Relaxed structures: Pnnm FeSe2(101) on Fm-3m MgO(100)

1 cell of FeSe2(101) on 4 of MgO(100), with [10-1] along [011]; the film is strained by +3.0% and −0.7% in the plane and −0.2% along its normal. The learned potential PET-MAD placed the film on the substrate, for up to three pairs of terminations. DFT then relaxed up to 6 Å on each side of the interface, with the rest of the substrate held and the rest of the film rigid, and the same atoms of each slab alone.

The interface (16 Fe, 36 Mg, 36 O and 32 Se atoms), relaxed in r2SCAN+rVV10:
120
Lattice="5.9181 0 0 0 5.9181 0 0 0 53.76" pbc="T T F"
O 1.477 1.479 6.545
O 4.436 1.479 6.545
O 1.477 4.438 6.545
O 4.436 4.438 6.545
Mg 2.956 0 6.561
Mg 5.915 0 6.561
Mg 2.956 2.959 6.561
Mg 5.915 2.959 6.561
Mg 1.477 1.479 8.649
Mg 4.436 1.479 8.649
Mg 1.477 4.438 8.649
Mg 4.436 4.438 8.649
O 2.956 -0.001 8.668
O 5.915 -0.001 8.668
O 2.956 2.958 8.668
O 5.915 2.958 8.668
Mg 2.957 0 10.744
Mg 5.916 0 10.744
Mg 2.957 2.959 10.744
Mg 5.916 2.959 10.744
O 1.478 1.479 10.761
O 4.437 1.479 10.761
O 1.478 4.438 10.761
O 4.437 4.438 10.761
O 0 0 12.844
O 2.959 0 12.844
Mg 1.48 1.48 12.844
Mg 4.439 1.48 12.844
O 0 2.959 12.844
O 2.959 2.959 12.844
Mg 1.48 4.439 12.844
Mg 4.439 4.439 12.844
Mg 0 0 14.936
Mg 2.959 0 14.936
O 1.48 1.48 14.936
O 4.439 1.48 14.936
Mg 0 2.959 14.936
Mg 2.959 2.959 14.936
O 1.48 4.439 14.936
O 4.439 4.439 14.936
O 0 0 17.029
O 2.959 0 17.029
Mg 1.48 1.48 17.029
Mg 4.439 1.48 17.029
O 0 2.959 17.029
O 2.959 2.959 17.029
Mg 1.48 4.439 17.029
Mg 4.439 4.439 17.029
O 1.483 1.48 19.132
O 4.442 1.479 19.132
Mg 0.003 2.96 19.128
Mg 2.962 2.96 19.125
O 1.483 4.438 19.13
O 4.442 4.439 19.13
Mg 0.003 5.917 19.125
Mg 2.962 5.917 19.128
Mg 1.485 1.479 21.229
Mg 4.444 1.48 21.229
O 0.006 2.964 21.232
O 2.966 2.963 21.226
Mg 1.487 4.437 21.232
Mg 4.446 4.439 21.232
O 0.007 5.913 21.226
O 2.965 5.913 21.232
Mg 0.011 0 23.296
Mg 2.967 0.002 23.342
O 1.486 1.477 23.329
O 4.444 1.482 23.329
Mg 0.008 2.956 23.342
Mg 2.971 2.959 23.296
O 1.493 4.434 23.376
O 4.452 4.442 23.376
Se 3.069 0.789 26.231
Se 0.11 2.151 26.231
Fe 5.139 0.073 26.915
Fe 2.18 2.865 26.916
Se 4.367 3.742 27.283
Se 1.408 5.115 27.282
Se 5.081 0.78 29.032
Se 2.122 2.159 29.032
Fe 4.236 2.945 29.604
Fe 1.276 5.912 29.603
Se 0.48 3.732 30.203
Se 3.439 5.124 30.202
Se 1.25 0.763 31.838
Se 4.215 2.176 31.839
Fe 0.453 2.947 32.45
Fe 3.41 5.908 32.445
Se 2.611 3.716 33.056
Se 5.567 5.13 33.056
Se 3.376 0.763 34.692
Se 0.422 2.176 34.693
Fe 2.578 2.947 35.303
Fe 5.536 5.908 35.299
Se 4.737 3.716 35.91
Se 1.775 5.13 35.909
Se 5.502 0.763 37.546
Se 2.548 2.176 37.546
Fe 4.704 2.947 38.157
Fe 1.744 5.908 38.153
Se 0.944 3.716 38.763
Se 3.901 5.13 38.763
Se 1.71 0.763 40.399
Se 4.674 2.176 40.4
Fe 0.912 2.947 41.011
Fe 3.87 5.908 41.006
Se 3.07 3.716 41.617
Se 0.109 5.13 41.617
Se 3.853 0.77 43.248
Se 0.895 2.16 43.248
Fe 3.052 2.944 43.861
Fe 0.094 5.902 43.859
Se 5.192 3.729 44.411
Se 2.233 5.118 44.41
Se 5.88 0.77 46.174
Se 2.922 2.157 46.173
Fe 5.114 3.041 46.534
Fe 2.156 5.806 46.533
Se 1.306 3.736 47.244
Se 4.263 5.108 47.245

The strained slab of Pnnm FeSe2(101) alone (16 Fe and 32 Se atoms), relaxed in r2SCAN+rVV10:
48
Lattice="5.9181 0 0 0 5.9181 0 0 0 34.56" pbc="T T F"
Se 3.134 0.801 6.775
Se 0.174 2.138 6.775
Fe 5.205 0.081 7.471
Fe 2.245 2.857 7.472
Se 4.433 3.74 7.827
Se 1.474 5.117 7.827
Se 5.147 0.778 9.587
Se 2.188 2.159 9.588
Fe 4.305 2.944 10.155
Fe 1.345 5.912 10.154
Se 0.548 3.732 10.754
Se 3.506 5.124 10.754
Se 1.318 0.763 12.39
Se 4.282 2.176 12.39
Fe 0.52 2.947 13.001
Fe 3.478 5.907 12.997
Se 2.678 3.716 13.607
Se 5.635 5.13 13.607
Se 3.443 0.763 15.243
Se 0.49 2.176 15.244
Fe 2.646 2.947 15.855
Fe 5.604 5.907 15.851
Se 4.804 3.716 16.461
Se 1.843 5.13 16.461
Se 5.569 0.763 18.097
Se 2.616 2.176 18.098
Fe 4.771 2.947 18.708
Fe 1.811 5.907 18.704
Se 1.012 3.716 19.315
Se 3.968 5.13 19.314
Se 1.777 0.763 20.951
Se 4.741 2.176 20.952
Fe 0.979 2.947 21.562
Fe 3.937 5.907 21.558
Se 3.138 3.716 22.168
Se 0.176 5.13 22.168
Se 3.921 0.77 23.799
Se 0.962 2.16 23.8
Fe 3.119 2.944 24.413
Fe 0.161 5.902 24.411
Se 5.26 3.729 24.963
Se 2.3 5.118 24.962
Se 0.029 0.769 26.726
Se 2.989 2.156 26.725
Fe 5.181 3.041 27.086
Fe 2.224 5.806 27.084
Se 1.373 3.736 27.795
Se 4.331 5.107 27.797
